Relaxed structures from a DFT study of the etch step *CuCl + *Cl → CuCl2(g) (the Cu is an adatom, and takes Cl from the terrace) on Cu(100) with 3.9 Cl per nm² on its terrace

They can include metastable forms and reference structures, such as a clean host or a free molecule. Learned potentials proposed many of the starting structures, and made any amorphous part.

A slab (Cl5Cu65), relaxed in r2SCAN+rVV10 with the first 32 atoms held:
70
Lattice="10.07 0 0 0 10.07 0 0 0 20" pbc="T T F"
Cu 1.259 1.259 6
Cu 3.776 1.259 6
Cu 6.294 1.259 6
Cu 8.811 1.259 6
Cu 1.259 3.776 6
Cu 3.776 3.776 6
Cu 6.294 3.776 6
Cu 8.811 3.776 6
Cu 1.259 6.294 6
Cu 3.776 6.294 6
Cu 6.294 6.294 6
Cu 8.811 6.294 6
Cu 1.259 8.811 6
Cu 3.776 8.811 6
Cu 6.294 8.811 6
Cu 8.811 8.811 6
Cu 0 0 7.78
Cu 2.518 0 7.78
Cu 5.035 0 7.78
Cu 7.552 0 7.78
Cu 0 2.518 7.78
Cu 2.518 2.518 7.78
Cu 5.035 2.518 7.78
Cu 7.552 2.518 7.78
Cu 0 5.035 7.78
Cu 2.518 5.035 7.78
Cu 5.035 5.035 7.78
Cu 7.552 5.035 7.78
Cu 0 7.552 7.78
Cu 2.518 7.552 7.78
Cu 5.035 7.552 7.78
Cu 7.552 7.552 7.78
Cu 3.778 6.269 9.545
Cu 8.809 8.814 9.522
Cu 6.287 1.235 9.564
Cu 1.254 1.253 9.589
Cu 3.767 1.271 9.557
Cu 8.822 1.272 9.58
Cu 1.276 3.771 9.563
Cu 3.761 3.762 9.593
Cu 6.284 3.796 9.588
Cu 8.813 3.795 9.569
Cu 1.253 6.292 9.586
Cu 6.315 6.305 9.589
Cu 8.822 6.29 9.598
Cu 1.281 8.81 9.594
Cu 3.779 8.811 9.567
Cu 6.278 8.812 9.609
Cu 0.012 0.017 11.332
Cu 7.539 0.042 11.346
Cu 7.539 2.501 11.274
Cu 10.021 2.498 11.339
Cu 5.03 5.004 11.339
Cu 0.026 7.546 11.331
Cu 2.501 7.553 11.332
Cu 5.058 7.555 11.328
Cu 7.547 7.574 11.35
Cu 2.488 10.035 11.341
Cu 2.519 2.502 11.387
Cu 5.053 2.509 11.362
Cu 2.52 5.03 11.374
Cu 0.003 5.059 11.352
Cu 7.595 5.088 11.389
Cu 5.057 10.056 11.351
Cu 6.357 3.736 12.942
Cl 1.114 3.731 13.013
Cl 3.81 6.464 13.016
Cl 8.848 8.817 12.984
Cl 3.71 0.961 13.057
Cl 7.691 5.261 13.762

A slab (Cl5Cu65), relaxed in r2SCAN+rVV10 with the first 32 atoms held:
70
Lattice="10.07 0 0 0 10.07 0 0 0 20" pbc="T T F"
Cu 1.259 1.259 6
Cu 3.776 1.259 6
Cu 6.294 1.259 6
Cu 8.811 1.259 6
Cu 1.259 3.776 6
Cu 3.776 3.776 6
Cu 6.294 3.776 6
Cu 8.811 3.776 6
Cu 1.259 6.294 6
Cu 3.776 6.294 6
Cu 6.294 6.294 6
Cu 8.811 6.294 6
Cu 1.259 8.811 6
Cu 3.776 8.811 6
Cu 6.294 8.811 6
Cu 8.811 8.811 6
Cu 0 0 7.78
Cu 2.518 0 7.78
Cu 5.035 0 7.78
Cu 7.552 0 7.78
Cu 0 2.518 7.78
Cu 2.518 2.518 7.78
Cu 5.035 2.518 7.78
Cu 7.552 2.518 7.78
Cu 0 5.035 7.78
Cu 2.518 5.035 7.78
Cu 5.035 5.035 7.78
Cu 7.552 5.035 7.78
Cu 0 7.552 7.78
Cu 2.518 7.552 7.78
Cu 5.035 7.552 7.78
Cu 7.552 7.552 7.78
Cu 6.314 3.785 9.538
Cu 1.262 1.24 9.57
Cu 6.29 1.225 9.586
Cu 8.821 1.248 9.564
Cu 3.762 1.252 9.566
Cu 1.259 3.78 9.574
Cu 3.751 3.781 9.582
Cu 8.836 3.782 9.599
Cu 1.257 6.32 9.561
Cu 3.765 6.314 9.561
Cu 6.313 6.304 9.61
Cu 8.812 6.285 9.585
Cu 1.26 8.822 9.601
Cu 3.755 8.814 9.576
Cu 6.283 8.808 9.576
Cu 8.823 8.799 9.564
Cu 7.533 0.026 11.341
Cu 5.051 0.051 11.349
Cu 5.05 2.539 11.26
Cu 7.529 2.484 11.276
Cu 10.025 2.537 11.336
Cu 2.564 2.551 11.345
Cu 0.011 5.029 11.346
Cu 2.563 5.036 11.342
Cu 5.018 5.016 11.27
Cu 7.529 7.536 11.347
Cu 2.511 0.022 11.391
Cu 10.065 0.013 11.377
Cu 7.6 4.946 11.396
Cu 5.03 7.524 11.369
Cu 2.513 7.566 11.381
Cu 10.06 7.561 11.37
Cu 6.255 6.189 12.937
Cl 1.243 1.54 13.03
Cl 1.277 6.165 13.013
Cl 8.691 8.854 13.027
Cl 3.882 8.952 13.047
Cl 7.737 4.826 13.782

A slab (Cl5Cu65), relaxed in r2SCAN+rVV10 with the first 32 atoms held:
70
Lattice="10.07 0 0 0 10.07 0 0 0 20" pbc="T T F"
Cu 1.259 1.259 6
Cu 3.776 1.259 6
Cu 6.294 1.259 6
Cu 8.811 1.259 6
Cu 1.259 3.776 6
Cu 3.776 3.776 6
Cu 6.294 3.776 6
Cu 8.811 3.776 6
Cu 1.259 6.294 6
Cu 3.776 6.294 6
Cu 6.294 6.294 6
Cu 8.811 6.294 6
Cu 1.259 8.811 6
Cu 3.776 8.811 6
Cu 6.294 8.811 6
Cu 8.811 8.811 6
Cu 0 0 7.78
Cu 2.518 0 7.78
Cu 5.035 0 7.78
Cu 7.552 0 7.78
Cu 0 2.518 7.78
Cu 2.518 2.518 7.78
Cu 5.035 2.518 7.78
Cu 7.552 2.518 7.78
Cu 0 5.035 7.78
Cu 2.518 5.035 7.78
Cu 5.035 5.035 7.78
Cu 7.552 5.035 7.78
Cu 0 7.552 7.78
Cu 2.518 7.552 7.78
Cu 5.035 7.552 7.78
Cu 7.552 7.552 7.78
Cu 6.285 1.239 9.539
Cu 1.276 8.802 9.542
Cu 3.758 1.238 9.607
Cu 1.26 1.264 9.57
Cu 8.822 1.252 9.597
Cu 1.266 3.784 9.558
Cu 3.761 3.777 9.564
Cu 6.292 3.81 9.579
Cu 8.813 3.796 9.566
Cu 1.268 6.289 9.583
Cu 3.778 6.295 9.578
Cu 6.3 6.299 9.591
Cu 8.818 6.304 9.623
Cu 3.782 8.801 9.59
Cu 6.281 8.8 9.558
Cu 8.807 8.812 9.567
Cu 2.533 0.006 11.345
Cu 7.57 0.049 11.342
Cu 10.052 0.013 11.321
Cu 5.025 2.491 11.302
Cu 7.532 2.5 11.256
Cu 10.019 2.496 11.331
Cu 5.034 4.992 11.34
Cu 10.068 7.543 11.33
Cu 5.023 0.025 11.356
Cu 2.541 2.494 11.356
Cu 2.511 5.019 11.376
Cu 0.011 5.051 11.35
Cu 7.598 5.077 11.407
Cu 2.514 7.548 11.373
Cu 5.047 7.554 11.379
Cu 7.576 7.576 11.354
Cu 6.302 3.658 12.924
Cl 1.163 3.617 13.006
Cl 3.812 6.268 13.032
Cl 1.154 8.918 13.003
Cl 6.416 8.897 13.015
Cl 7.679 5.138 13.763

A slab (Cl3Cu64), relaxed in r2SCAN+rVV10 with the first 32 atoms held:
67
Lattice="10.07 0 0 0 10.07 0 0 0 20" pbc="T T F"
Cu 1.259 1.259 6
Cu 3.776 1.259 6
Cu 6.294 1.259 6
Cu 8.811 1.259 6
Cu 1.259 3.776 6
Cu 3.776 3.776 6
Cu 6.294 3.776 6
Cu 8.811 3.776 6
Cu 1.259 6.294 6
Cu 3.776 6.294 6
Cu 6.294 6.294 6
Cu 8.811 6.294 6
Cu 1.259 8.811 6
Cu 3.776 8.811 6
Cu 6.294 8.811 6
Cu 8.811 8.811 6
Cu 0 0 7.78
Cu 2.518 0 7.78
Cu 5.035 0 7.78
Cu 7.552 0 7.78
Cu 0 2.518 7.78
Cu 2.518 2.518 7.78
Cu 5.035 2.518 7.78
Cu 7.552 2.518 7.78
Cu 0 5.035 7.78
Cu 2.518 5.035 7.78
Cu 5.035 5.035 7.78
Cu 7.552 5.035 7.78
Cu 0 7.552 7.78
Cu 2.518 7.552 7.78
Cu 5.035 7.552 7.78
Cu 7.552 7.552 7.78
Cu 6.294 3.776 9.55
Cu 1.259 8.811 9.534
Cu 3.763 1.246 9.616
Cu 6.295 1.245 9.563
Cu 8.825 1.245 9.618
Cu 1.259 1.267 9.583
Cu 1.259 3.776 9.551
Cu 3.762 3.777 9.563
Cu 8.825 3.776 9.563
Cu 1.259 6.286 9.583
Cu 3.762 6.308 9.618
Cu 6.293 6.308 9.563
Cu 8.824 6.307 9.616
Cu 3.784 8.811 9.583
Cu 6.294 8.811 9.551
Cu 8.803 8.811 9.583
Cu 2.529 0.012 11.341
Cu 10.059 0.012 11.342
Cu 5.052 2.535 11.286
Cu 7.537 2.533 11.287
Cu 5.051 5.02 11.287
Cu 7.535 5.017 11.286
Cu 2.529 7.541 11.343
Cu 10.058 7.541 11.341
Cu 5.023 0.034 11.352
Cu 7.564 0.031 11.354
Cu 2.552 2.505 11.352
Cu 10.039 2.506 11.353
Cu 2.549 5.045 11.353
Cu 10.035 5.047 11.353
Cu 5.024 7.522 11.352
Cu 7.564 7.518 11.353
Cl 1.26 3.782 13.007
Cl 1.259 8.806 13.003
Cl 6.298 8.812 13.007

A slab (Cl3Cu64), relaxed in r2SCAN+rVV10 with the first 32 atoms held:
67
Lattice="10.07 0 0 0 10.07 0 0 0 20" pbc="T T F"
Cu 1.259 1.259 6
Cu 3.776 1.259 6
Cu 6.294 1.259 6
Cu 8.811 1.259 6
Cu 1.259 3.776 6
Cu 3.776 3.776 6
Cu 6.294 3.776 6
Cu 8.811 3.776 6
Cu 1.259 6.294 6
Cu 3.776 6.294 6
Cu 6.294 6.294 6
Cu 8.811 6.294 6
Cu 1.259 8.811 6
Cu 3.776 8.811 6
Cu 6.294 8.811 6
Cu 8.811 8.811 6
Cu 0 0 7.78
Cu 2.518 0 7.78
Cu 5.035 0 7.78
Cu 7.552 0 7.78
Cu 0 2.518 7.78
Cu 2.518 2.518 7.78
Cu 5.035 2.518 7.78
Cu 7.552 2.518 7.78
Cu 0 5.035 7.78
Cu 2.518 5.035 7.78
Cu 5.035 5.035 7.78
Cu 7.552 5.035 7.78
Cu 0 7.552 7.78
Cu 2.518 7.552 7.78
Cu 5.035 7.552 7.78
Cu 7.552 7.552 7.78
Cu 3.777 3.776 9.55
Cu 8.811 8.811 9.534
Cu 1.245 1.248 9.615
Cu 3.778 1.244 9.562
Cu 6.309 1.243 9.618
Cu 8.812 1.267 9.583
Cu 1.245 3.778 9.563
Cu 6.309 3.775 9.563
Cu 8.812 3.776 9.551
Cu 1.244 6.309 9.618
Cu 3.776 6.307 9.562
Cu 6.306 6.308 9.616
Cu 8.812 6.286 9.583
Cu 1.267 8.812 9.582
Cu 3.775 8.81 9.55
Cu 6.285 8.812 9.582
Cu 0.014 0.011 11.34
Cu 7.543 0.01 11.345
Cu 2.535 2.533 11.287
Cu 5.019 2.533 11.287
Cu 2.536 5.017 11.286
Cu 5.021 5.018 11.287
Cu 7.521 5.046 11.349
Cu 0.008 7.543 11.344
Cu 7.537 7.54 11.342
Cu 2.507 0.035 11.352
Cu 5.046 0.031 11.353
Cu 0.035 2.505 11.355
Cu 7.521 2.507 11.354
Cu 0.034 5.048 11.353
Cu 2.502 7.519 11.354
Cu 5.044 7.519 11.354
Cl 8.816 3.773 13.008
Cl 3.774 8.798 13.012
Cl 8.804 8.807 13.009

A slab (Cl3Cu64), relaxed in r2SCAN+rVV10 with the first 32 atoms held:
67
Lattice="10.07 0 0 0 10.07 0 0 0 20" pbc="T T F"
Cu 1.259 1.259 6
Cu 3.776 1.259 6
Cu 6.294 1.259 6
Cu 8.811 1.259 6
Cu 1.259 3.776 6
Cu 3.776 3.776 6
Cu 6.294 3.776 6
Cu 8.811 3.776 6
Cu 1.259 6.294 6
Cu 3.776 6.294 6
Cu 6.294 6.294 6
Cu 8.811 6.294 6
Cu 1.259 8.811 6
Cu 3.776 8.811 6
Cu 6.294 8.811 6
Cu 8.811 8.811 6
Cu 0 0 7.78
Cu 2.518 0 7.78
Cu 5.035 0 7.78
Cu 7.552 0 7.78
Cu 0 2.518 7.78
Cu 2.518 2.518 7.78
Cu 5.035 2.518 7.78
Cu 7.552 2.518 7.78
Cu 0 5.035 7.78
Cu 2.518 5.035 7.78
Cu 5.035 5.035 7.78
Cu 7.552 5.035 7.78
Cu 0 7.552 7.78
Cu 2.518 7.552 7.78
Cu 5.035 7.552 7.78
Cu 7.552 7.552 7.78
Cu 3.779 1.258 9.539
Cu 8.812 3.782 9.536
Cu 3.776 6.293 9.535
Cu 8.811 8.804 9.537
Cu 1.246 1.261 9.609
Cu 6.308 1.257 9.612
Cu 8.812 1.259 9.577
Cu 1.265 3.764 9.585
Cu 3.777 3.762 9.574
Cu 6.289 3.762 9.585
Cu 1.224 6.294 9.592
Cu 6.326 6.294 9.589
Cu 8.812 6.294 9.601
Cu 1.266 8.825 9.584
Cu 3.775 8.824 9.573
Cu 6.286 8.826 9.584
Cu 0.015 0.014 11.34
Cu 7.543 0.011 11.343
Cu 0.014 2.504 11.343
Cu 7.542 2.506 11.34
Cu 7.516 5.045 11.349
Cu 2.537 5.051 11.285
Cu 5.02 5.053 11.287
Cu 2.532 7.534 11.286
Cu 5.015 7.533 11.284
Cu 2.502 10.039 11.35
Cu 2.504 2.548 11.35
Cu 5.052 2.551 11.353
Cu 0.038 5.048 11.354
Cu 0.035 7.545 11.353
Cu 7.51 7.541 11.352
Cu 5.052 10.034 11.352
Cl 3.786 1.253 12.999
Cl 8.82 3.784 13
Cl 8.807 8.803 13.003

A slab (Cl5Cu65), relaxed in r2SCAN+rVV10 with the first 32 atoms held:
70
Lattice="10.07 0 0 0 10.07 0 0 0 20" pbc="T T F"
Cu 1.259 1.259 6
Cu 3.776 1.259 6
Cu 6.294 1.259 6
Cu 8.811 1.259 6
Cu 1.259 3.776 6
Cu 3.776 3.776 6
Cu 6.294 3.776 6
Cu 8.811 3.776 6
Cu 1.259 6.294 6
Cu 3.776 6.294 6
Cu 6.294 6.294 6
Cu 8.811 6.294 6
Cu 1.259 8.811 6
Cu 3.776 8.811 6
Cu 6.294 8.811 6
Cu 8.811 8.811 6
Cu 0 0 7.78
Cu 2.518 0 7.78
Cu 5.035 0 7.78
Cu 7.552 0 7.78
Cu 0 2.518 7.78
Cu 2.518 2.518 7.78
Cu 5.035 2.518 7.78
Cu 7.552 2.518 7.78
Cu 0 5.035 7.78
Cu 2.518 5.035 7.78
Cu 5.035 5.035 7.78
Cu 7.552 5.035 7.78
Cu 0 7.552 7.78
Cu 2.518 7.552 7.78
Cu 5.035 7.552 7.78
Cu 7.552 7.552 7.78
Cu 1.258 3.777 9.545
Cu 1.259 8.811 9.525
Cu 6.295 8.811 9.545
Cu 3.764 1.247 9.625
Cu 1.261 1.264 9.575
Cu 6.273 1.256 9.57
Cu 8.816 1.253 9.606
Cu 3.773 3.756 9.57
Cu 6.292 3.776 9.577
Cu 8.813 3.797 9.57
Cu 1.256 6.289 9.578
Cu 3.769 6.299 9.608
Cu 6.314 6.296 9.57
Cu 8.824 6.306 9.628
Cu 3.782 8.814 9.575
Cu 8.807 8.809 9.577
Cu 7.569 0.039 11.342
Cu 10.052 0.018 11.333
Cu 7.547 2.522 11.285
Cu 10.027 2.5 11.339
Cu 5.039 5.029 11.286
Cu 2.555 5.053 11.344
Cu 2.534 7.537 11.335
Cu 5.017 7.511 11.341
Cu 0.006 7.557 11.332
Cu 2.517 10.068 11.327
Cu 2.505 2.505 11.351
Cu 5.022 2.504 11.383
Cu 0.012 5.047 11.355
Cu 7.564 5.048 11.384
Cu 7.567 7.566 11.353
Cu 5.022 10.056 11.352
Cl 1.256 3.757 12.992
Cl 1.271 8.844 13
Cl 6.286 8.81 12.992
Cu 6.292 3.775 13.111
Cl 4.808 2.29 13.678
Cl 7.779 5.259 13.678

A slab (Cl5Cu65), relaxed in r2SCAN+rVV10 with the first 32 atoms held:
70
Lattice="10.07 0 0 0 10.07 0 0 0 20" pbc="T T F"
Cu 1.259 1.259 6
Cu 3.776 1.259 6
Cu 6.294 1.259 6
Cu 8.811 1.259 6
Cu 1.259 3.776 6
Cu 3.776 3.776 6
Cu 6.294 3.776 6
Cu 8.811 3.776 6
Cu 1.259 6.294 6
Cu 3.776 6.294 6
Cu 6.294 6.294 6
Cu 8.811 6.294 6
Cu 1.259 8.811 6
Cu 3.776 8.811 6
Cu 6.294 8.811 6
Cu 8.811 8.811 6
Cu 0 0 7.78
Cu 2.518 0 7.78
Cu 5.035 0 7.78
Cu 7.552 0 7.78
Cu 0 2.518 7.78
Cu 2.518 2.518 7.78
Cu 5.035 2.518 7.78
Cu 7.552 2.518 7.78
Cu 0 5.035 7.78
Cu 2.518 5.035 7.78
Cu 5.035 5.035 7.78
Cu 7.552 5.035 7.78
Cu 0 7.552 7.78
Cu 2.518 7.552 7.78
Cu 5.035 7.552 7.78
Cu 7.552 7.552 7.78
Cu 1.259 1.26 9.533
Cu 3.77 1.271 9.597
Cu 6.287 1.272 9.552
Cu 8.809 1.276 9.575
Cu 1.247 3.783 9.596
Cu 3.757 3.767 9.596
Cu 6.295 3.797 9.551
Cu 8.813 3.774 9.599
Cu 1.258 6.282 9.567
Cu 3.8 6.275 9.59
Cu 6.298 6.298 9.602
Cu 8.799 6.285 9.552
Cu 1.253 8.81 9.593
Cu 3.779 8.816 9.571
Cu 6.304 8.781 9.574
Cu 8.829 8.812 9.581
Cu 5.056 0.008 11.28
Cu 7.542 0.011 11.258
Cu 5.011 2.477 11.34
Cu 7.554 2.481 11.34
Cu 10.035 2.528 11.338
Cu 2.53 7.55 11.275
Cu 0.05 7.578 11.341
Cu 2.546 10.035 11.346
Cu 10.032 10.06 11.341
Cu 2.515 2.515 11.356
Cu 0.004 5.023 11.352
Cu 2.5 5.034 11.378
Cu 5.021 5.044 11.35
Cu 7.553 5.029 11.374
Cu 5.048 7.585 11.392
Cu 7.564 7.594 11.359
Cl 1.226 1.244 12.986
Cl 6.218 3.691 13.009
Cl 8.884 6.373 12.995
Cu 3.735 6.345 13.145
Cl 2.292 4.812 13.665
Cl 5.228 7.82 13.689

A slab (Cl5Cu65), relaxed in r2SCAN+rVV10 with the first 32 atoms held:
70
Lattice="10.07 0 0 0 10.07 0 0 0 20" pbc="T T F"
Cu 1.259 1.259 6
Cu 3.776 1.259 6
Cu 6.294 1.259 6
Cu 8.811 1.259 6
Cu 1.259 3.776 6
Cu 3.776 3.776 6
Cu 6.294 3.776 6
Cu 8.811 3.776 6
Cu 1.259 6.294 6
Cu 3.776 6.294 6
Cu 6.294 6.294 6
Cu 8.811 6.294 6
Cu 1.259 8.811 6
Cu 3.776 8.811 6
Cu 6.294 8.811 6
Cu 8.811 8.811 6
Cu 0 0 7.78
Cu 2.518 0 7.78
Cu 5.035 0 7.78
Cu 7.552 0 7.78
Cu 0 2.518 7.78
Cu 2.518 2.518 7.78
Cu 5.035 2.518 7.78
Cu 7.552 2.518 7.78
Cu 0 5.035 7.78
Cu 2.518 5.035 7.78
Cu 5.035 5.035 7.78
Cu 7.552 5.035 7.78
Cu 0 7.552 7.78
Cu 2.518 7.552 7.78
Cu 5.035 7.552 7.78
Cu 7.552 7.552 7.78
Cu 3.768 1.248 9.55
Cu 8.82 1.249 9.549
Cu 6.279 6.316 9.547
Cu 1.255 1.246 9.591
Cu 6.296 1.264 9.58
Cu 1.264 3.748 9.603
Cu 3.762 3.779 9.572
Cu 6.288 3.76 9.594
Cu 8.811 3.765 9.555
Cu 1.272 6.284 9.576
Cu 3.762 6.306 9.607
Cu 8.829 6.31 9.573
Cu 1.266 8.817 9.569
Cu 3.781 8.803 9.588
Cu 6.287 8.842 9.603
Cu 8.822 8.822 9.576
Cu 5.05 0.006 11.349
Cu 0.001 2.529 11.337
Cu 5.05 2.564 11.338
Cu 7.537 2.578 11.345
Cu 5.056 5.044 11.286
Cu 10.034 5.018 11.285
Cu 7.552 5.065 11.273
Cu 10.033 7.505 11.348
Cu 7.567 7.552 11.281
Cu 7.548 10.059 11.337
Cu 2.5 2.502 11.35
Cu 2.499 5 11.393
Cu 2.535 7.524 11.351
Cu 5.074 7.564 11.397
Cu 2.518 10.057 11.369
Cu 10.068 10.061 11.375
Cl 3.878 1.317 12.999
Cl 8.693 1.326 13.01
Cl 1.23 8.661 13.022
Cu 3.83 6.238 13.147
Cl 2.318 4.779 13.681
Cl 5.294 7.739 13.693
